Relaxed surfaces of HgZn2In4Se9 (C2)

Miller indices refer to the conventional cell with roughly a = 12.9 Å, b = 5.8 Å, c = 12.2 Å, beta = 108.5°. A slab's termination, or an adsorbate's site, needn't be the most stable one. Unless it was free, the lattice is the bulk crystal's, which may come from another functional.

A (20-1) slab (4 Hg, 16 In, 36 Se and 8 Zn atoms), relaxed in r2SCAN+rVV10 with the first 22 atoms held:
64
Lattice="11.4301 0 0 2.8575 11.9567 0 0 0 26.9516" pbc="T T F"
In 2.793 4.922 11.425
In 8.508 4.922 11.425
Se 1.179 0.153 11.796
Se 6.894 0.153 11.796
Zn 5.812 7.736 12.187
Zn 11.527 7.736 12.187
Se 4.46 3.323 12.604
Se 10.175 3.323 12.604
Se 7.052 5.95 13.269
Se 12.767 5.95 13.269
Hg 2.847 1.389 13.476
Hg 8.562 1.389 13.476
Se 4.194 8.785 13.683
Se 9.91 8.785 13.683
Se 7.317 11.412 14.348
Se 13.032 11.412 14.348
Zn 2.954 6.999 14.765
Zn 8.669 6.999 14.765
Se 1.179 2.625 15.156
Se 6.894 2.625 15.156
In 5.651 9.813 15.527
In 11.366 9.813 15.527
Se 12.933 7.164 7.287
Se 6.999 7.378 7.336
Se 10.029 10.232 7.866
Se 4.579 9.937 7.963
Hg 2.857 11.689 8.14
Se 4.104 1.129 8.726
Se 9.674 1.325 8.822
Zn 6.171 5.9 8.892
Zn 11.808 5.938 8.898
In 8.476 8.581 8.999
In 2.735 8.362 9.099
Se 7.215 3.813 9.445
Se 1.506 3.856 9.404
In 11.199 11.115 9.906
In 5.812 11.243 10.032
Se 10.065 6.766 10.338
Se 4.406 6.705 10.379
In 5.553 2.064 10.586
In 11.405 2.165 10.672
Se 12.927 9.512 11.109
Se 7.268 9.45 11.195
Se 10.065 5.217 15.845
Se 4.415 5.291 15.756
In 11.401 0.613 16.283
In 5.557 0.716 16.363
Se 7.226 7.985 16.621
Se 12.96 8.013 16.566
In 2.952 3.504 16.92
In 8.343 3.609 17.047
Se 10.06 10.927 17.494
Se 4.38 10.881 17.558
In 5.638 6.163 17.949
In 11.284 6.366 17.861
Zn 3.287 8.8 18.048
Se 9.675 1.442 18.136
Zn 8.974 8.842 18.06
Se 4.096 1.652 18.216
Hg 11.428 3.039 18.818
Se 1.712 4.8 18.991
Se 7.177 4.502 19.085
Se 4.141 7.343 19.612
Se 10.079 7.594 19.668

A (20-1) slab (4 Hg, 16 In, 36 Se and 8 Zn atoms), relaxed in r2SCAN+rVV10:
64
Lattice="5.715 0 0 0 23.9135 0 0 0 26.9516" pbc="T T F"
Se 1.569 7.035 7.266
Se 4.137 19.395 7.439
Se 4.254 10.221 7.794
Se 1.743 21.928 8.034
Hg 0.005 23.679 8.218
Se 1.142 13.162 8.641
Se 3.952 1.344 8.899
Zn 0.352 6.013 8.907
In 2.698 8.589 8.901
Zn 3.291 17.826 8.954
In 5.658 20.29 9.217
Se 4.363 15.756 9.393
Se 1.484 3.863 9.451
In 5.604 11.176 9.704
In 2.841 23.171 10.173
Se 4.346 6.811 10.35
In 2.695 13.901 10.446
Se 1.539 18.612 10.462
In 5.691 2.288 10.816
Se 1.46 9.526 11.042
Se 4.46 21.465 11.254
In 2.805 5.005 11.448
In 5.629 16.696 11.444
Se 3.978 12.007 11.68
Se 1.169 0.207 11.85
Zn 0.102 7.824 12.151
Zn 2.999 19.72 12.247
Se 1.659 15.19 12.557
Se 4.379 3.366 12.706
Hg 5.66 13.279 13.137
Se 1.292 5.983 13.25
Se 4.218 17.877 13.254
Se 4.15 8.752 13.701
Se 1.361 20.771 13.698
Hg 2.802 1.456 13.815
Se 1.521 11.369 14.246
Se 4.517 23.458 14.394
Zn 0.141 18.929 14.705
Zn 2.959 6.911 14.8
Se 4.026 14.528 15.102
Se 1.121 2.729 15.271
In 5.662 9.73 15.503
In 2.771 21.952 15.508
Se 1.602 17.184 15.698
Se 4.318 5.209 15.91
In 2.833 12.447 16.136
In 5.553 0.834 16.505
Se 4.397 20.037 16.489
Se 1.488 7.924 16.602
In 5.699 15.477 16.779
In 2.747 3.559 17.247
Se 4.341 10.872 17.501
Se 1.505 22.892 17.558
In 2.801 18.358 17.735
Zn 3.21 8.722 18.044
Zn 0.434 20.823 17.998
In 5.555 6.146 18.05
Se 1.095 13.391 18.052
Se 4 1.574 18.311
Hg 2.863 14.97 18.734
Se 4.6 16.72 18.918
Se 1.397 4.514 19.158
Se 1.28 19.253 19.513
Se 4.427 7.7 19.685

A (20-1) slab (2 Hg, 8 In, 18 Se and 4 Zn atoms), relaxed in r2SCAN+rVV10 with the first 12 atoms held:
32
Lattice="5.715 0 0 2.8575 11.9567 0 0 0 26.7444" pbc="T T F"
Se 7.241 9.493 11.217
In 2.793 4.922 11.425
Se 1.179 0.153 11.796
Zn 5.812 7.736 12.187
Se 4.46 3.323 12.604
Se 7.052 5.95 13.269
Hg 2.847 1.389 13.476
Se 4.194 8.785 13.683
Se 7.317 11.412 14.348
Zn 2.954 6.999 14.765
Se 1.179 2.625 15.156
In 5.651 9.813 15.527
Se 7.068 7.401 7.315
Se 4.588 9.939 7.912
Hg 2.864 11.728 8.02
Se 3.929 1.314 8.782
Zn 6.156 5.901 8.838
In 2.749 8.39 9.167
Se 1.532 3.825 9.348
In 5.662 11.168 10.061
Se 4.418 6.695 10.317
In 5.675 2.18 10.692
Se 4.316 5.212 15.711
In 5.591 0.73 16.399
Se 7.186 7.947 16.532
In 2.796 3.509 17.079
Se 4.33 10.876 17.477
In 5.565 6.102 17.879
Zn 3.25 8.777 17.971
Se 4.115 1.632 18.21
Se 1.419 4.472 18.976
Se 4.235 7.431 19.55

A (10-1) slab (4 Hg, 16 In, 36 Se and 8 Zn atoms), relaxed in r2SCAN+rVV10:
64
Lattice="11.4301 0 0 0 14.7606 0 0 0 24.5559" pbc="T T F"
Se 10.066 7.536 6.956
Se 7.185 4.49 7.41
Se 1.399 4.432 7.483
Se 4.293 1.609 8.01
Se 9.641 1.903 7.989
Hg 11.402 0.182 8.115
In 8.689 6.18 8.562
Se 7.228 13.443 8.569
Zn 11.053 8.68 8.692
Se 1.724 13.31 8.731
In 5.705 3.407 9.17
In 2.409 5.904 9.205
In 11.384 3.435 9.344
Se 4.238 10.691 9.307
Se 9.868 10.675 9.374
Zn 5.836 9.108 9.677
In 8.32 0.519 9.93
In 3.035 0.667 9.952
Se 1.403 8.037 10.155
Se 7.389 7.678 10.423
In 5.792 12.533 10.421
In 11.373 12.398 10.491
Se 4.47 5.32 10.592
Se 10.163 5.297 10.618
Zn 2.962 9.617 11.136
Se 1.234 2.073 11.213
Se 6.861 2.201 11.209
Zn 8.785 9.533 11.228
Se 10.127 14.334 11.665
Se 4.409 14.209 11.85
Hg 2.879 3.95 12.278
Hg 8.579 3.95 12.278
Se 1.573 11.33 12.278
Se 7.307 11.33 12.278
Se 4.409 8.451 12.706
Se 10.127 8.327 12.891
Se 6.861 5.699 13.347
Se 1.234 5.827 13.343
Zn 8.785 13.127 13.328
Zn 2.962 13.043 13.419
Se 10.163 2.603 13.938
Se 4.47 2.58 13.963
Se 7.389 0.222 14.132
In 5.792 10.128 14.135
In 11.373 10.262 14.065
Se 1.403 14.624 14.401
In 3.035 7.232 14.603
In 8.32 7.381 14.626
Zn 5.836 13.552 14.879
In 11.384 4.464 15.212
Se 4.238 11.969 15.249
Se 9.868 11.985 15.182
In 2.409 1.996 15.351
In 5.705 4.493 15.386
Se 1.724 9.35 15.825
Zn 11.053 13.981 15.864
In 8.689 1.719 15.994
Se 7.228 9.217 15.987
Hg 11.402 7.717 16.441
Se 4.293 6.29 16.546
Se 9.641 5.997 16.567
Se 7.185 3.41 17.146
Se 1.399 3.467 17.073
Se 10.066 0.364 17.6

A (20-3) slab (6 Hg, 24 In, 54 Se and 12 Zn atoms), relaxed in r2SCAN+rVV10 with the first 38 atoms held:
96
Lattice="11.4301 0 0 -2.8575 19.3952 0 0 0 26.0493" pbc="T T F"
Se 4.46 6.058 11.105
Se 10.175 6.058 11.105
Se 1.596 12.275 11.081
Se 7.311 12.275 11.081
Se -1.255 18.493 11.057
Se 4.46 18.493 11.057
In 2.825 1.274 11.784
In 8.54 1.274 11.784
Zn 2.954 14.295 11.805
Zn 8.669 14.295 11.805
Se -1.332 9.551 12.235
Se 4.383 9.551 12.235
Se 1.337 16.065 12.26
Se 7.052 16.065 12.26
Se 1.179 3.124 12.552
Se 6.894 3.124 12.552
Hg 2.847 5.156 13.025
Hg 8.562 5.156 13.025
In 2.793 18.045 12.993
In 8.508 18.045 12.993
In -0.064 11.662 13.056
In 5.651 11.662 13.056
Se 1.179 7.187 13.497
Se 6.894 7.187 13.497
Se 4.383 0.76 13.814
Se 10.098 0.76 13.814
Se -1.521 13.641 13.789
Se 4.194 13.641 13.789
Zn 0.097 15.411 14.244
Zn 5.812 15.411 14.244
In 2.825 9.038 14.265
In 8.54 9.038 14.265
Se 4.46 4.253 14.945
Se 10.175 4.253 14.945
Se 1.602 11.214 14.992
Se 7.317 11.214 14.992
Se -1.261 17.431 14.968
Se 4.454 17.431 14.968
Se 10.073 7.147 6.958
Se 7.135 13.458 7.038
Se 1.504 13.343 7.097
Se 1.51 17.608 7.634
Se 7.292 17.64 7.591
Se 7.05 4.484 8.197
In 2.433 15.392 8.213
In 8.208 15.423 8.195
Se 1.433 4.319 8.334
Zn -0.414 8.786 8.273
Se -1.603 10.889 8.356
Se 4.178 10.915 8.352
In 8.697 6.301 8.881
Zn 5.799 9.454 9.01
In -0.077 12.826 9.023
In 5.674 12.961 9.039
Hg 2.53 19.094 9.39
Hg 8.271 19.102 9.384
Se 4.09 1.983 9.627
Se 9.737 1.96 9.584
In 2.416 6.229 9.568
Se 1.403 8.541 9.828
Se -1.328 14.986 9.914
Se 4.363 15.042 9.93
Se 7.307 8.273 10.166
In 5.804 3.887 10.303
In -0.069 3.852 10.364
Zn 2.938 10.319 10.412
Zn 8.688 10.276 10.388
Zn 0.081 19.386 15.637
Zn 8.687 0.037 15.662
In 5.805 6.422 15.745
In -0.07 6.461 15.686
Se 7.306 2.04 15.884
Se 1.5 14.663 16.124
Se 7.251 14.723 16.13
Se 1.404 1.77 16.221
Se 4.085 8.319 16.422
In 2.415 4.083 16.48
Se 9.741 8.359 16.465
Hg -0.324 10.636 16.652
Hg 5.413 10.579 16.676
Zn 5.799 0.855 17.038
In 2.819 16.742 17.011
In 8.494 16.884 17.025
In 8.698 4.01 17.169
Se 1.429 5.989 17.717
Se 1.322 18.788 17.696
Se 6.968 18.82 17.694
Zn 11.017 1.527 17.776
In -0.433 14.316 17.838
Se 7.051 5.828 17.853
In 5.363 14.28 17.856
Se -1.366 12.099 18.411
Se 4.468 12.062 18.473
Se 4.284 16.247 19.007
Se -1.361 16.364 18.955
Se 10.074 3.164 19.092
